Relaxed structures from a DFT study of a neutral C atom on Ge's site in clean Ge(111)-2×2 with adatoms

They can include metastable forms and reference structures, such as a clean host or a free molecule. Learned potentials proposed many of the starting structures, and made any amorphous part.

A slab (CGe122H12), relaxed in r2SCAN+rVV10 with the first 36 atoms held:
135
Lattice="13.8573 0 0 6.9286 12.0007 0 0 0 30" pbc="T T F"
H 4.619 0 6
H 11.548 0 6
H 1.155 2 6
H 8.083 2 6
H 4.619 4 6
H 11.548 4 6
H 8.083 6 6
H 15.012 6 6
H 4.619 8.001 6
H 11.548 8.001 6
H 8.083 10.001 6
H 15.012 10.001 6
Ge 4.619 0 7.54
Ge 11.548 0 7.54
Ge 1.155 2 7.54
Ge 8.083 2 7.54
Ge 4.619 4 7.54
Ge 11.548 4 7.54
Ge 8.083 6 7.54
Ge 15.012 6 7.54
Ge 4.619 8.001 7.54
Ge 11.548 8.001 7.54
Ge 8.083 10.001 7.54
Ge 15.012 10.001 7.54
Ge 0 0 8.357
Ge 6.929 0 8.357
Ge 3.464 2 8.357
Ge 10.393 2 8.357
Ge 6.929 4 8.357
Ge 13.857 4 8.357
Ge 3.464 6 8.357
Ge 10.393 6 8.357
Ge 6.929 8.001 8.357
Ge 13.857 8.001 8.357
Ge 10.393 10.001 8.357
Ge 17.322 10.001 8.357
Ge 0.006 0.006 10.792
Ge 3.447 2.001 10.789
Ge 10.393 2.001 10.804
Ge 6.93 4.009 10.792
Ge 13.863 3.995 10.792
Ge 3.464 6.001 10.808
Ge 10.384 6.003 10.792
Ge 6.937 7.986 10.789
Ge 13.865 8.016 10.789
Ge 10.393 10.001 10.808
Ge 17.313 9.999 10.792
Ge 13.858 11.993 10.792
Ge 2.309 0 11.635
Ge 5.764 2 11.551
Ge 12.707 2 11.623
Ge 2.309 4 11.635
Ge 9.236 4.003 11.622
Ge 5.775 5.999 11.636
Ge 12.708 6.009 11.551
Ge 9.238 7.999 11.635
Ge 16.167 8.002 11.635
Ge 5.779 9.991 11.55
Ge 12.704 10.001 11.635
Ge 16.165 11.997 11.623
Ge 5.756 2 13.972
Ge 12.712 6.016 13.972
Ge 5.784 9.984 13.97
Ge 2.305 0.008 14.096
Ge 12.714 2 14.076
Ge 2.305 3.993 14.097
Ge 9.232 4.01 14.076
Ge 5.783 6 14.097
Ge 9.234 7.992 14.097
Ge 16.162 8.008 14.096
Ge 12.711 10 14.097
Ge 16.161 11.991 14.076
Ge 8.03 2 14.82
Ge 11.575 4.046 14.821
Ge 18.504 11.952 14.817
Ge 4.636 0.027 14.87
Ge 4.637 3.971 14.871
Ge 14.98 5.999 14.871
Ge 4.636 8.028 14.869
Ge 11.564 7.97 14.871
Ge 8.051 10 14.869
Ge 15.009 2 14.955
Ge 8.086 5.995 14.956
Ge 15.014 10.003 14.954
Ge 4.671 0.076 17.331
Ge 7.974 2 17.26
Ge 4.674 3.922 17.331
Ge 11.601 4.092 17.261
Ge 14.919 5.993 17.331
Ge 11.588 7.913 17.331
Ge 18.516 8.083 17.329
Ge 7.992 10.008 17.329
Ge 18.537 11.896 17.256
Ge 15.007 2.001 17.434
Ge 8.086 5.996 17.436
Ge 15.014 10.005 17.433
Ge 10.398 1.987 17.517
Ge 10.395 9.997 17.75
Ge 3.466 5.997 17.75
Ge 6.948 0.005 18.293
Ge 13.846 0.013 18.29
Ge 3.456 2 18.28
Ge 6.949 3.994 18.296
Ge 13.842 3.986 18.294
Ge 10.388 5.978 18.296
Ge 6.933 7.993 18.278
Ge 13.862 8.008 18.279
Ge 17.317 10.017 18.29
Ge 10.373 2.052 19.859
Ge 17.312 6.019 20.144
Ge 10.385 10.022 20.144
Ge 6.885 0.215 20.803
Ge 3.608 2.014 20.781
Ge 6.874 3.803 20.807
Ge 13.697 4.147 20.805
Ge 10.593 5.951 20.808
Ge 13.776 7.884 20.78
Ge 6.854 8.134 20.779
Ge 17.523 10.083 20.798
Ge 20.617 11.869 20.798
Ge 9.396 0.283 21.301
Ge 12.384 2.006 21.303
Ge 9.385 3.749 21.316
Ge 16.18 4.1 21.31
Ge 5.684 5.976 21.309
Ge 16.231 7.96 21.308
Ge 9.307 8.069 21.31
Ge 12.614 10.041 21.308
Ge 9.244 11.926 21.309
C 10.394 1.996 21.97
Ge 5.737 2.003 22.069
Ge 12.721 6.036 22.069
Ge 5.789 9.976 22.065
Ge 17.319 6.012 22.736
Ge 10.388 10.009 22.735

A slab (CGe122H12), relaxed in r2SCAN+rVV10 with the first 36 atoms held:
135
Lattice="13.8573 0 0 6.9286 12.0007 0 0 0 30" pbc="T T F"
H 4.619 0 6
H 11.548 0 6
H 1.155 2 6
H 8.083 2 6
H 4.619 4 6
H 11.548 4 6
H 8.083 6 6
H 15.012 6 6
H 4.619 8.001 6
H 11.548 8.001 6
H 8.083 10.001 6
H 15.012 10.001 6
Ge 4.619 0 7.54
Ge 11.548 0 7.54
Ge 1.155 2 7.54
Ge 8.083 2 7.54
Ge 4.619 4 7.54
Ge 11.548 4 7.54
Ge 8.083 6 7.54
Ge 15.012 6 7.54
Ge 4.619 8.001 7.54
Ge 11.548 8.001 7.54
Ge 8.083 10.001 7.54
Ge 15.012 10.001 7.54
Ge 0 0 8.357
Ge 6.929 0 8.357
Ge 3.464 2 8.357
Ge 10.393 2 8.357
Ge 6.929 4 8.357
Ge 13.857 4 8.357
Ge 3.464 6 8.357
Ge 10.393 6 8.357
Ge 6.929 8.001 8.357
Ge 13.857 8.001 8.357
Ge 10.393 10.001 8.357
Ge 17.322 10.001 8.357
Ge 0.005 0.006 10.79
Ge 3.452 2.001 10.79
Ge 10.394 1.999 10.804
Ge 6.93 4.009 10.791
Ge 13.864 3.993 10.794
Ge 10.385 6.004 10.791
Ge 17.319 6.001 10.803
Ge 6.932 7.994 10.794
Ge 13.863 8.012 10.79
Ge 10.394 10.003 10.803
Ge 17.314 9.999 10.79
Ge 13.86 11.991 10.794
Ge 2.308 0.001 11.626
Ge 5.77 1.999 11.559
Ge 12.707 1.997 11.625
Ge 2.313 3.999 11.635
Ge 9.237 4.002 11.617
Ge 5.771 6.001 11.627
Ge 12.706 6.003 11.559
Ge 9.239 8.004 11.627
Ge 16.167 8.002 11.626
Ge 5.773 10.002 11.57
Ge 12.702 9.997 11.635
Ge 16.168 11.995 11.625
Ge 5.765 1.996 13.983
Ge 12.711 6.006 13.983
Ge 19.63 10.003 13.999
Ge 2.303 0.006 14.083
Ge 12.718 1.994 14.082
Ge 2.316 3.992 14.096
Ge 9.232 4.011 14.069
Ge 5.775 6.002 14.083
Ge 9.236 8 14.083
Ge 16.165 8.01 14.082
Ge 12.706 9.991 14.096
Ge 16.165 11.985 14.082
Ge 8.051 1.995 14.822
Ge 11.568 4.026 14.822
Ge 4.63 0.021 14.858
Ge 1.161 1.999 14.947
Ge 4.648 3.97 14.879
Ge 8.08 6.007 14.916
Ge 14.989 6.001 14.858
Ge 11.56 7.96 14.879
Ge 18.49 8.03 14.868
Ge 8.051 10.004 14.868
Ge 15.01 9.995 14.947
Ge 18.49 11.976 14.873
Ge 4.652 0.071 17.31
Ge 7.989 1.999 17.267
Ge 4.686 3.923 17.343
Ge 11.596 4.081 17.267
Ge 14.934 6.007 17.31
Ge 11.581 7.905 17.343
Ge 18.517 8.083 17.326
Ge 7.992 10.007 17.326
Ge 18.52 11.926 17.338
Ge 1.165 2.005 17.422
Ge 8.079 6.009 17.377
Ge 15.003 9.994 17.422
Ge 10.388 2.007 17.686
Ge 3.473 6 17.756
Ge 10.389 9.993 17.757
Ge 13.861 4.001 18.245
Ge 13.855 11.998 18.245
Ge 13.863 0.021 18.29
Ge 3.469 1.998 18.288
Ge 6.981 4.01 18.263
Ge 10.358 5.96 18.263
Ge 6.932 7.994 18.273
Ge 13.857 7.995 18.287
Ge 17.3 10.006 18.29
Ge 10.245 2.258 20.07
Ge 3.57 5.956 20.146
Ge 10.378 9.887 20.146
Ge 6.806 0.125 20.741
Ge 13.811 4.17 20.741
Ge 3.706 2.009 20.786
Ge 7.274 3.809 20.758
Ge 10.386 5.606 20.758
Ge 13.729 7.795 20.786
Ge 6.844 8.147 20.777
Ge 17.453 10.079 20.799
Ge 20.653 11.926 20.8
C 9.349 3.809 21.044
Ge 9.23 0.247 21.246
Ge 12.493 2.131 21.246
Ge 2.399 4.082 21.317
Ge 5.813 5.929 21.27
Ge 9.281 7.931 21.27
Ge 16.237 7.881 21.308
Ge 12.588 9.964 21.317
Ge 9.307 11.881 21.309
Ge 5.921 2.05 21.998
Ge 12.586 5.899 21.998
Ge 19.623 10.016 22.03
Ge 10.144 2.432 22.574
Ge 3.536 5.986 22.729
Ge 10.37 9.931 22.73

A slab (CGe122H12), relaxed in r2SCAN+rVV10 with the first 36 atoms held:
135
Lattice="13.8573 0 0 6.9286 12.0007 0 0 0 30" pbc="T T F"
H 4.619 0 6
H 11.548 0 6
H 1.155 2 6
H 8.083 2 6
H 4.619 4 6
H 11.548 4 6
H 8.083 6 6
H 15.012 6 6
H 4.619 8.001 6
H 11.548 8.001 6
H 8.083 10.001 6
H 15.012 10.001 6
Ge 4.619 0 7.54
Ge 11.548 0 7.54
Ge 1.155 2 7.54
Ge 8.083 2 7.54
Ge 4.619 4 7.54
Ge 11.548 4 7.54
Ge 8.083 6 7.54
Ge 15.012 6 7.54
Ge 4.619 8.001 7.54
Ge 11.548 8.001 7.54
Ge 8.083 10.001 7.54
Ge 15.012 10.001 7.54
Ge 0 0 8.357
Ge 6.929 0 8.357
Ge 3.464 2 8.357
Ge 10.393 2 8.357
Ge 6.929 4 8.357
Ge 13.857 4 8.357
Ge 3.464 6 8.357
Ge 10.393 6 8.357
Ge 6.929 8.001 8.357
Ge 13.857 8.001 8.357
Ge 10.393 10.001 8.357
Ge 17.322 10.001 8.357
Ge 13.86 0.008 10.792
Ge 3.454 2.001 10.793
Ge 10.392 2.001 10.803
Ge 6.933 4.01 10.793
Ge 13.86 3.993 10.792
Ge 3.464 6.001 10.803
Ge 10.384 6.002 10.792
Ge 6.934 7.995 10.792
Ge 13.862 8.008 10.792
Ge 10.393 10.002 10.803
Ge 17.313 10 10.792
Ge 13.862 11.993 10.793
Ge 2.307 0 11.626
Ge 5.774 2 11.561
Ge 12.702 2 11.627
Ge 9.239 4.002 11.626
Ge 16.164 4 11.626
Ge 5.775 6.002 11.626
Ge 12.703 6 11.565
Ge 9.238 8 11.627
Ge 16.167 8 11.627
Ge 5.774 10 11.565
Ge 12.704 9.998 11.626
Ge 16.168 11.998 11.626
Ge 5.774 2 13.987
Ge 12.703 6 13.993
Ge 5.774 10 13.993
Ge 2.302 0.005 14.082
Ge 12.709 2 14.084
Ge 9.238 4.009 14.082
Ge 16.159 3.996 14.083
Ge 5.782 6.005 14.083
Ge 9.235 7.995 14.084
Ge 16.163 8.007 14.084
Ge 12.71 9.996 14.083
Ge 16.167 11.992 14.083
Ge 4.633 0.023 14.847
Ge 8.057 1.999 14.847
Ge 4.633 3.976 14.847
Ge 1.155 1.999 14.935
Ge 11.567 4.026 14.864
Ge 8.084 6 14.935
Ge 14.98 6.002 14.864
Ge 11.563 7.97 14.864
Ge 18.491 8.029 14.864
Ge 8.052 9.997 14.864
Ge 15.013 10 14.935
Ge 18.495 11.973 14.864
Ge 4.663 0.079 17.299
Ge 7.993 2.002 17.299
Ge 4.663 3.923 17.298
Ge 11.591 4.073 17.321
Ge 14.927 6.005 17.321
Ge 11.587 7.927 17.321
Ge 18.515 8.076 17.321
Ge 7.998 9.999 17.321
Ge 18.521 11.93 17.321
Ge 15.006 2.001 17.405
Ge 8.085 6.007 17.405
Ge 15.014 9.998 17.405
Ge 10.39 2 17.751
Ge 3.466 5.997 17.751
Ge 10.394 10.003 17.751
Ge 3.455 2 18.247
Ge 6.933 4.008 18.247
Ge 13.861 11.995 18.248
Ge 0.009 0.01 18.27
Ge 13.866 3.992 18.27
Ge 10.38 5.997 18.27
Ge 6.932 7.989 18.27
Ge 13.861 8.014 18.27
Ge 17.308 10.004 18.27
Ge 10.368 2.008 20.147
Ge 3.468 5.994 20.147
Ge 10.399 10.026 20.147
Ge 6.729 0.346 20.745
Ge 3.855 2.007 20.744
Ge 6.728 3.665 20.744
Ge 13.842 4.126 20.773
Ge 10.505 5.955 20.772
Ge 13.754 7.934 20.773
Ge 6.827 8.077 20.773
Ge 17.431 10.057 20.773
Ge 6.912 11.881 20.772
C 5.772 2.004 21.002
Ge 9.21 0.162 21.348
Ge 12.602 2.003 21.28
Ge 9.211 3.848 21.348
Ge 2.458 4.062 21.346
Ge 5.647 5.903 21.346
Ge 16.213 7.921 21.283
Ge 9.286 8.09 21.28
Ge 12.576 10.106 21.348
Ge 9.384 11.949 21.348
Ge 12.701 6.004 22.006
Ge 19.629 10.003 22.006
Ge 10.411 2.003 22.754
Ge 17.311 6.02 22.755
Ge 10.381 9.987 22.754

A slab (CGe122H12), relaxed in r2SCAN+rVV10 with the first 36 atoms held:
135
Lattice="13.8573 0 0 6.9286 12.0007 0 0 0 30" pbc="T T F"
H 4.619 0 6
H 11.548 0 6
H 1.155 2 6
H 8.083 2 6
H 4.619 4 6
H 11.548 4 6
H 8.083 6 6
H 15.012 6 6
H 4.619 8.001 6
H 11.548 8.001 6
H 8.083 10.001 6
H 15.012 10.001 6
Ge 4.619 0 7.54
Ge 11.548 0 7.54
Ge 1.155 2 7.54
Ge 8.083 2 7.54
Ge 4.619 4 7.54
Ge 11.548 4 7.54
Ge 8.083 6 7.54
Ge 15.012 6 7.54
Ge 4.619 8.001 7.54
Ge 11.548 8.001 7.54
Ge 8.083 10.001 7.54
Ge 15.012 10.001 7.54
Ge 0 0 8.357
Ge 6.929 0 8.357
Ge 3.464 2 8.357
Ge 10.393 2 8.357
Ge 6.929 4 8.357
Ge 13.857 4 8.357
Ge 3.464 6 8.357
Ge 10.393 6 8.357
Ge 6.929 8.001 8.357
Ge 13.857 8.001 8.357
Ge 10.393 10.001 8.357
Ge 17.322 10.001 8.357
Ge 13.859 0.011 10.791
Ge 3.467 2.001 10.796
Ge 10.393 2.001 10.802
Ge 6.936 4.008 10.791
Ge 13.859 3.991 10.791
Ge 3.464 6.001 10.801
Ge 10.383 5.998 10.791
Ge 6.926 8.004 10.796
Ge 13.855 7.998 10.796
Ge 10.393 10.001 10.801
Ge 17.311 10.005 10.791
Ge 13.865 11.995 10.791
Ge 2.309 0.003 11.616
Ge 9.239 0.001 11.628
Ge 5.789 2 11.582
Ge 12.702 2 11.628
Ge 2.309 3.997 11.617
Ge 9.239 3.999 11.628
Ge 5.777 6.001 11.617
Ge 12.695 5.987 11.582
Ge 9.236 7.998 11.617
Ge 16.165 8.003 11.616
Ge 12.706 10 11.617
Ge 19.623 10.014 11.582
Ge 5.81 2 14.017
Ge 12.684 5.969 14.017
Ge 19.613 10.032 14.018
Ge 2.305 0.01 14.068
Ge 12.707 2 14.084
Ge 2.305 3.991 14.068
Ge 9.236 4.004 14.084
Ge 5.784 6.001 14.069
Ge 9.232 7.992 14.069
Ge 16.161 8.009 14.068
Ge 12.713 10 14.068
Ge 16.164 11.997 14.084
Ge 4.635 0.026 14.836
Ge 4.635 3.972 14.835
Ge 14.982 6 14.836
Ge 4.635 8.026 14.835
Ge 11.564 7.973 14.835
Ge 8.053 10 14.835
Ge 11.541 0.011 14.911
Ge 1.156 1.999 14.927
Ge 8.097 1.999 14.911
Ge 11.542 3.988 14.911
Ge 8.084 6 14.927
Ge 15.012 9.999 14.927
Ge 4.648 0.076 17.282
Ge 4.649 3.922 17.281
Ge 14.932 6.014 17.282
Ge 11.601 7.935 17.281
Ge 4.67 8.063 17.282
Ge 8.003 9.988 17.281
Ge 8.075 2.001 17.375
Ge 15.01 2.001 17.395
Ge 11.551 4.007 17.375
Ge 8.084 6 17.396
Ge 15.012 10.002 17.395
Ge 18.481 11.993 17.375
Ge 3.466 5.997 17.723
Ge 10.395 9.998 17.723
Ge 6.917 0.002 18.21
Ge 3.454 1.999 18.249
Ge 10.393 1.999 18.222
Ge 6.918 3.997 18.21
Ge 13.861 4.011 18.21
Ge 10.401 6.008 18.21
Ge 6.934 7.992 18.247
Ge 13.863 8.009 18.249
Ge 17.329 9.991 18.21
Ge 6.933 11.989 18.21
Ge 17.315 6.015 20.117
Ge 10.384 10.014 20.116
C 10.387 2.012 20.24
Ge 6.871 0.187 20.683
Ge 3.628 2.008 20.749
Ge 6.869 3.819 20.683
Ge 13.724 4.144 20.683
Ge 10.58 5.961 20.683
Ge 13.769 7.863 20.749
Ge 6.844 8.146 20.748
Ge 17.509 10.056 20.681
Ge 20.645 11.866 20.681
Ge 9.396 0.28 21.041
Ge 12.382 2.004 21.04
Ge 9.394 3.731 21.039
Ge 16.189 4.089 21.271
Ge 5.689 5.98 21.27
Ge 16.224 7.949 21.272
Ge 9.298 8.064 21.27
Ge 12.615 10.026 21.27
Ge 9.254 11.926 21.272
Ge 5.794 2.001 21.983
Ge 12.692 5.984 21.983
Ge 19.62 10.02 21.983
Ge 10.39 2.005 22.546
Ge 17.321 6.004 22.712
Ge 10.39 10.003 22.712

A slab (CGe122H12), relaxed in r2SCAN+rVV10 with the first 36 atoms held:
135
Lattice="13.8573 0 0 6.9286 12.0007 0 0 0 30" pbc="T T F"
H 4.619 0 6
H 11.548 0 6
H 1.155 2 6
H 8.083 2 6
H 4.619 4 6
H 11.548 4 6
H 8.083 6 6
H 15.012 6 6
H 4.619 8.001 6
H 11.548 8.001 6
H 8.083 10.001 6
H 15.012 10.001 6
Ge 4.619 0 7.54
Ge 11.548 0 7.54
Ge 1.155 2 7.54
Ge 8.083 2 7.54
Ge 4.619 4 7.54
Ge 11.548 4 7.54
Ge 8.083 6 7.54
Ge 15.012 6 7.54
Ge 4.619 8.001 7.54
Ge 11.548 8.001 7.54
Ge 8.083 10.001 7.54
Ge 15.012 10.001 7.54
Ge 0 0 8.357
Ge 6.929 0 8.357
Ge 3.464 2 8.357
Ge 10.393 2 8.357
Ge 6.929 4 8.357
Ge 13.857 4 8.357
Ge 3.464 6 8.357
Ge 10.393 6 8.357
Ge 6.929 8.001 8.357
Ge 13.857 8.001 8.357
Ge 10.393 10.001 8.357
Ge 17.322 10.001 8.357
Ge 0.004 0.009 10.789
Ge 3.454 2.002 10.791
Ge 10.392 2 10.804
Ge 6.933 4.01 10.789
Ge 13.866 3.993 10.795
Ge 3.464 6 10.803
Ge 10.382 6.001 10.792
Ge 6.933 7.993 10.792
Ge 13.862 8.009 10.789
Ge 10.391 9.998 10.806
Ge 17.309 10.005 10.795
Ge 13.863 11.994 10.791
Ge 2.308 0.002 11.622
Ge 9.234 0.004 11.64
Ge 5.774 2.001 11.554
Ge 12.703 2 11.624
Ge 2.315 3.999 11.64
Ge 9.237 4 11.625
Ge 5.775 5.999 11.625
Ge 12.703 6 11.558
Ge 9.235 7.996 11.637
Ge 16.166 8.001 11.623
Ge 5.773 10.001 11.558
Ge 12.705 10 11.623
Ge 5.774 2 13.977
Ge 12.703 5.999 13.982
Ge 5.773 10 13.982
Ge 2.304 0.009 14.077
Ge 9.227 0.005 14.104
Ge 12.71 2 14.079
Ge 2.319 3.993 14.104
Ge 9.232 4.006 14.08
Ge 5.782 5.998 14.08
Ge 9.23 7.986 14.1
Ge 16.163 8.007 14.078
Ge 12.713 10 14.077
Ge 4.635 0.026 14.841
Ge 11.563 4.027 14.848
Ge 4.636 8.027 14.849
Ge 8.035 2.018 14.88
Ge 15.009 1.999 14.938
Ge 4.66 3.966 14.878
Ge 14.979 6 14.856
Ge 11.568 7.973 14.854
Ge 8.051 10.004 14.855
Ge 15.014 9.996 14.938
Ge 18.494 11.971 14.856
Ge 8.075 5.984 14.95
Ge 4.665 0.082 17.288
Ge 7.98 2.021 17.345
Ge 4.688 3.92 17.342
Ge 11.587 4.075 17.3
Ge 14.915 6.001 17.31
Ge 11.603 7.933 17.308
Ge 4.662 8.073 17.3
Ge 7.998 10.015 17.308
Ge 18.525 11.917 17.31
Ge 15.004 2.003 17.408
Ge 8.067 5.974 17.426
Ge 15.017 9.996 17.408
Ge 10.39 1.992 17.706
Ge 3.461 5.991 17.705
Ge 10.398 10.006 17.723
Ge 3.449 1.996 18.247
Ge 10.379 6.008 18.232
Ge 6.942 7.993 18.233
Ge 13.861 11.986 18.246
Ge 13.859 0.015 18.282
Ge 13.852 3.993 18.266
Ge 13.871 8.009 18.283
Ge 17.318 9.992 18.267
Ge 6.934 4.012 18.443
Ge 10.274 2.033 20.09
Ge 3.531 5.93 20.09
Ge 10.423 10.079 20.115
C 6.929 4.022 20.5
Ge 6.848 0.255 20.722
Ge 3.717 2.062 20.722
Ge 10.472 6.006 20.727
Ge 6.886 8.073 20.727
Ge 13.754 4.154 20.766
Ge 13.792 7.858 20.791
Ge 17.5 9.996 20.767
Ge 20.681 11.879 20.79
Ge 8.96 3.972 21.034
Ge 5.876 5.751 21.031
Ge 9.319 8.147 21.239
Ge 9.259 0.079 21.288
Ge 12.473 2.051 21.307
Ge 2.362 4.061 21.285
Ge 16.317 7.836 21.311
Ge 12.625 10.078 21.296
Ge 9.332 11.979 21.3
Ge 6.05 2.488 21.684
Ge 12.631 5.983 22.016
Ge 5.791 9.933 22.016
Ge 10.169 2.085 22.672
Ge 3.647 5.849 22.671
Ge 10.405 10.028 22.714

A slab (CGe122H12), relaxed in r2SCAN+rVV10 with the first 36 atoms held:
135
Lattice="13.8573 0 0 6.9286 12.0007 0 0 0 30" pbc="T T F"
H 4.619 0 6
H 11.548 0 6
H 1.155 2 6
H 8.083 2 6
H 4.619 4 6
H 11.548 4 6
H 8.083 6 6
H 15.012 6 6
H 4.619 8.001 6
H 11.548 8.001 6
H 8.083 10.001 6
H 15.012 10.001 6
Ge 4.619 0 7.54
Ge 11.548 0 7.54
Ge 1.155 2 7.54
Ge 8.083 2 7.54
Ge 4.619 4 7.54
Ge 11.548 4 7.54
Ge 8.083 6 7.54
Ge 15.012 6 7.54
Ge 4.619 8.001 7.54
Ge 11.548 8.001 7.54
Ge 8.083 10.001 7.54
Ge 15.012 10.001 7.54
Ge 0 0 8.357
Ge 6.929 0 8.357
Ge 3.464 2 8.357
Ge 10.393 2 8.357
Ge 6.929 4 8.357
Ge 13.857 4 8.357
Ge 3.464 6 8.357
Ge 10.393 6 8.357
Ge 6.929 8.001 8.357
Ge 13.857 8.001 8.357
Ge 10.393 10.001 8.357
Ge 17.322 10.001 8.357
Ge 0.007 0.008 10.789
Ge 3.472 2.001 10.799
Ge 10.393 2.001 10.799
Ge 6.931 4.011 10.789
Ge 13.864 3.994 10.789
Ge 3.464 6.001 10.802
Ge 10.383 6.003 10.789
Ge 6.924 8.008 10.799
Ge 13.853 7.994 10.799
Ge 10.393 10.001 10.802
Ge 17.311 9.999 10.789
Ge 13.86 11.992 10.789
Ge 2.313 0.004 11.622
Ge 5.796 2 11.59
Ge 12.708 2 11.608
Ge 2.313 3.996 11.622
Ge 9.236 4.005 11.608
Ge 5.776 6.005 11.622
Ge 12.692 5.981 11.59
Ge 9.233 8.001 11.622
Ge 16.162 8 11.622
Ge 12.705 9.996 11.622
Ge 19.62 10.019 11.59
Ge 16.164 11.996 11.608
Ge 5.817 2 14.031
Ge 12.681 5.963 14.031
Ge 19.61 10.038 14.032
Ge 2.308 0.013 14.076
Ge 12.712 2 14.055
Ge 2.308 3.988 14.077
Ge 9.234 4.008 14.055
Ge 5.785 6.005 14.076
Ge 9.229 7.993 14.076
Ge 16.157 8.008 14.076
Ge 12.714 9.996 14.076
Ge 16.163 11.993 14.055
Ge 4.642 0.025 14.845
Ge 4.641 3.973 14.845
Ge 14.979 5.994 14.846
Ge 11.56 7.967 14.845
Ge 18.488 8.032 14.845
Ge 8.05 10.006 14.845
Ge 11.53 0.032 14.892
Ge 8.122 1.999 14.891
Ge 15.009 1.999 14.933
Ge 11.53 3.967 14.891
Ge 8.086 5.996 14.933
Ge 15.014 10.003 14.933
Ge 4.713 0.088 17.292
Ge 4.716 3.911 17.291
Ge 14.889 5.963 17.292
Ge 11.577 7.872 17.291
Ge 18.504 8.129 17.291
Ge 7.958 10.04 17.291
Ge 11.408 0.242 17.355
Ge 1.163 2.002 17.406
Ge 8.363 2.001 17.354
Ge 11.407 3.758 17.354
Ge 8.078 6.01 17.405
Ge 15.006 9.994 17.406
Ge 3.467 5.999 17.717
Ge 10.393 9.997 17.716
C 10.394 1.998 17.818
Ge 7.025 0.047 18.225
Ge 13.768 0.061 18.226
Ge 3.476 1.999 18.247
Ge 13.768 3.94 18.226
Ge 7.027 3.954 18.225
Ge 10.384 5.892 18.225
Ge 6.923 8.011 18.246
Ge 13.853 7.99 18.247
Ge 17.313 10.108 18.226
Ge 10.386 2.016 19.828
Ge 17.312 6.016 20.107
Ge 10.385 10.017 20.107
Ge 6.844 0.148 20.717
Ge 3.636 2.009 20.749
Ge 6.841 3.863 20.714
Ge 13.772 4.147 20.717
Ge 10.556 6.008 20.715
Ge 13.764 7.857 20.749
Ge 6.84 8.155 20.748
Ge 17.484 10.01 20.716
Ge 20.697 11.864 20.716
Ge 9.3 0.115 21.128
Ge 12.572 2.005 21.128
Ge 9.298 3.898 21.128
Ge 16.216 4.096 21.259
Ge 5.667 6.004 21.258
Ge 16.214 7.921 21.264
Ge 9.289 8.096 21.257
Ge 12.596 10.007 21.259
Ge 9.284 11.921 21.263
Ge 5.794 2.004 21.982
Ge 12.69 5.986 21.982
Ge 19.619 10.022 21.982
Ge 10.391 2.002 22.497
Ge 17.321 6.004 22.702
Ge 10.391 10.004 22.701
